Relaxed surfaces of NbCuGe (Pnma)

Miller indices refer to the conventional cell with roughly a = 6.4 Å, b = 3.8 Å, c = 7.4 Å. A slab's termination, or an adsorbate's site, needn't be the most stable one. Unless it was free, the lattice is the bulk crystal's, which may come from another functional.

A (210) slab (12 Cu, 12 Ge and 12 Nb atoms), relaxed in r2SCAN:
36
Lattice="7.4111 0 0 0 9.8254 0 0 0 21.1655" pbc="T T F"
Ge 6.421 2.555 7.277
Ge 4.696 7.467 7.277
Nb 5.01 4.824 7.885
Nb 6.107 9.736 7.885
Cu 4.152 1.984 8.047
Cu 6.965 6.897 8.047
Cu 0.41 4.311 8.25
Cu 3.295 9.224 8.25
Ge 2.701 3.78 8.56
Ge 1.004 8.692 8.56
Nb 1.061 1.578 8.714
Nb 2.645 6.491 8.714
Ge 4.646 0.47 9.874
Ge 6.471 5.382 9.874
Nb 6.227 2.67 10.063
Nb 4.889 7.582 10.063
Cu 4.148 4.675 10.504
Cu 6.968 9.587 10.504
Cu 3.263 2.311 10.662
Cu 0.443 7.223 10.662
Nb 1.184 4.315 11.103
Nb 2.522 9.228 11.103
Ge 0.941 1.603 11.292
Ge 2.765 6.515 11.292
Nb 4.766 0.494 12.451
Nb 6.35 5.407 12.451
Ge 4.71 3.206 12.605
Ge 6.407 8.118 12.605
Cu 7.001 2.674 12.915
Cu 4.116 7.586 12.915
Cu 0.446 0.088 13.118
Cu 3.259 5.001 13.118
Nb 2.401 2.161 13.281
Nb 1.305 7.074 13.281
Ge 0.991 4.43 13.889
Ge 2.715 9.343 13.889

A (210) slab with H added as an adsorbate (12 Cu, 12 Ge, 1 H and 12 Nb atoms), relaxed in r2SCAN with the first 18 atoms held:
37
Lattice="7.4111 0 0 0 9.8254 0 0 0 21.1655" pbc="T T F"
Ge 6.421 2.555 6.027
Ge 4.696 7.467 6.027
Nb 5.01 4.824 6.635
Nb 6.107 9.736 6.635
Cu 4.152 1.984 6.797
Cu 6.965 6.897 6.797
Cu 0.41 4.311 7
Cu 3.295 9.224 7
Ge 2.701 3.78 7.31
Ge 1.004 8.692 7.31
Nb 1.061 1.578 7.464
Nb 2.645 6.491 7.464
Ge 4.646 0.47 8.624
Ge 6.471 5.382 8.624
Nb 6.227 2.67 8.813
Nb 4.889 7.582 8.813
Cu 4.148 4.675 9.254
Cu 6.968 9.587 9.254
Cu 3.251 2.302 9.396
Cu 0.442 7.22 9.406
Nb 1.227 4.319 9.853
Nb 2.533 9.221 9.874
Ge 0.936 1.603 10.038
Ge 2.748 6.528 10.037
Nb 4.752 0.482 11.196
Nb 6.329 5.466 11.221
Ge 4.702 3.192 11.316
Ge 6.417 8.179 11.324
Cu 7.001 2.728 11.639
Cu 4.139 7.553 11.741
Cu 0.464 0.119 11.889
Cu 3.312 5.03 11.943
Nb 2.391 2.193 12.017
Nb 1.257 7.068 12.03
H 4.594 6.046 12.408
Ge 2.713 9.363 12.649
Ge 0.994 4.448 12.651

A (210) slab with H added as an adsorbate (12 Cu, 12 Ge, 1 H and 12 Nb atoms), relaxed in r2SCAN with the first 18 atoms held:
37
Lattice="7.4111 0 0 0 9.8254 0 0 0 21.1655" pbc="T T F"
Ge 6.421 2.555 6.027
Ge 4.696 7.467 6.027
Nb 5.01 4.824 6.635
Nb 6.107 9.736 6.635
Cu 4.152 1.984 6.797
Cu 6.965 6.897 6.797
Cu 0.41 4.311 7
Cu 3.295 9.224 7
Ge 2.701 3.78 7.31
Ge 1.004 8.692 7.31
Nb 1.061 1.578 7.464
Nb 2.645 6.491 7.464
Ge 4.646 0.47 8.624
Ge 6.471 5.382 8.624
Nb 6.227 2.67 8.813
Nb 4.889 7.582 8.813
Cu 4.148 4.675 9.254
Cu 6.968 9.587 9.254
Cu 3.264 2.313 9.412
Cu 0.44 7.23 9.424
Nb 1.199 4.332 9.884
Nb 2.528 9.22 9.867
Ge 0.941 1.601 10.031
Ge 2.754 6.526 10.012
Nb 4.765 0.506 11.201
Nb 6.393 5.412 11.2
Ge 4.7 3.246 11.369
Ge 6.394 8.122 11.365
Cu 6.971 2.651 11.643
Cu 4.087 7.613 11.753
Cu 0.435 0.09 11.865
Nb 2.379 2.216 12.012
Cu 3.246 5.026 11.979
Nb 1.34 7.056 12.039
Ge 2.694 9.449 12.63
Ge 0.94 4.389 12.671
H 3.223 6.512 12.799

A (210) slab with CO added as an adsorbate (1 C, 12 Cu, 12 Ge, 12 Nb and 1 O atoms), relaxed in r2SCAN with the first 18 atoms held:
38
Lattice="7.4111 0 0 0 9.8254 0 0 0 21.1655" pbc="T T F"
Ge 6.421 2.555 6.027
Ge 4.696 7.467 6.027
Nb 5.01 4.824 6.635
Nb 6.107 9.736 6.635
Cu 4.152 1.984 6.797
Cu 6.965 6.897 6.797
Cu 0.41 4.311 7
Cu 3.295 9.224 7
Ge 2.701 3.78 7.31
Ge 1.004 8.692 7.31
Nb 1.061 1.578 7.464
Nb 2.645 6.491 7.464
Ge 4.646 0.47 8.624
Ge 6.471 5.382 8.624
Nb 6.227 2.67 8.813
Nb 4.889 7.582 8.813
Cu 4.148 4.675 9.254
Cu 6.968 9.587 9.254
Cu 3.26 2.312 9.39
Cu 0.446 7.219 9.409
Nb 1.172 4.313 9.85
Nb 2.526 9.224 9.862
Ge 0.97 1.613 10.047
Ge 2.759 6.51 10.037
Nb 4.785 0.478 11.198
Nb 6.323 5.404 11.199
Ge 4.692 3.185 11.345
Ge 6.432 8.127 11.345
Cu 6.994 2.672 11.662
Cu 4.149 7.548 11.65
Cu 0.455 0.107 11.885
Cu 3.276 5.009 11.874
Nb 1.328 7.099 12.037
Nb 2.366 2.157 12.14
Ge 0.972 4.479 12.6
Ge 2.747 9.302 12.631
C 1.716 1.947 14.144
O 1.405 1.835 15.243

A (210) slab (12 Cu, 12 Ge and 12 Nb atoms), relaxed in HSE06+D4 with the first 18 atoms held:
36
Lattice="7.4111 0 0 0 9.8254 0 0 0 21.1655" pbc="T T F"
Ge 6.421 2.555 6.027
Ge 4.696 7.467 6.027
Nb 5.01 4.824 6.635
Nb 6.107 9.736 6.635
Cu 4.152 1.984 6.797
Cu 6.965 6.897 6.797
Cu 0.41 4.311 7
Cu 3.295 9.224 7
Ge 2.701 3.78 7.31
Ge 1.004 8.692 7.31
Nb 1.061 1.578 7.464
Nb 2.645 6.491 7.464
Ge 4.646 0.47 8.624
Ge 6.471 5.382 8.624
Nb 6.227 2.67 8.813
Nb 4.889 7.582 8.813
Cu 4.148 4.675 9.254
Cu 6.968 9.587 9.254
Cu 3.252 2.309 9.378
Cu 0.454 7.221 9.378
Nb 1.168 4.324 9.829
Nb 2.538 9.237 9.829
Ge 0.946 1.611 10.032
Ge 2.759 6.523 10.032
Nb 4.723 0.486 11.175
Nb 6.394 5.399 11.175
Ge 4.716 3.187 11.308
Ge 6.401 8.1 11.308
Cu 6.998 2.662 11.656
Cu 4.119 7.575 11.656
Cu 0.436 0.056 11.85
Cu 3.27 4.969 11.85
Nb 2.439 2.122 11.999
Nb 1.267 7.035 11.999
Ge 1.015 4.407 12.59
Ge 2.691 9.32 12.59

A (210) slab with H added as an adsorbate (12 Cu, 12 Ge, 1 H and 12 Nb atoms), relaxed in HSE06+D4 with the first 18 atoms held:
37
Lattice="7.4111 0 0 0 9.8254 0 0 0 21.1655" pbc="T T F"
Ge 6.421 2.555 6.027
Ge 4.696 7.467 6.027
Nb 5.01 4.824 6.635
Nb 6.107 9.736 6.635
Cu 4.152 1.984 6.797
Cu 6.965 6.897 6.797
Cu 0.41 4.311 7
Cu 3.295 9.224 7
Ge 2.701 3.78 7.31
Ge 1.004 8.692 7.31
Nb 1.061 1.578 7.464
Nb 2.645 6.491 7.464
Ge 4.646 0.47 8.624
Ge 6.471 5.382 8.624
Nb 6.227 2.67 8.813
Nb 4.889 7.582 8.813
Cu 4.148 4.675 9.254
Cu 6.968 9.587 9.254
Cu 3.252 2.312 9.395
Cu 0.456 7.22 9.381
Nb 1.16 4.321 9.857
Nb 2.518 9.262 9.867
Ge 0.953 1.632 9.994
Ge 2.759 6.53 10.018
Nb 4.701 0.498 11.181
Nb 6.373 5.4 11.171
Ge 4.717 3.19 11.311
Ge 6.417 8.135 11.312
Cu 4.156 7.555 11.628
Cu 7.02 2.677 11.753
Cu 3.269 4.972 11.856
Cu 0.428 0.104 11.966
Nb 2.375 2.114 12.011
Nb 1.31 7.118 11.98
Ge 1.01 4.537 12.58
Ge 2.749 9.28 12.616
H 0.556 1.604 12.798
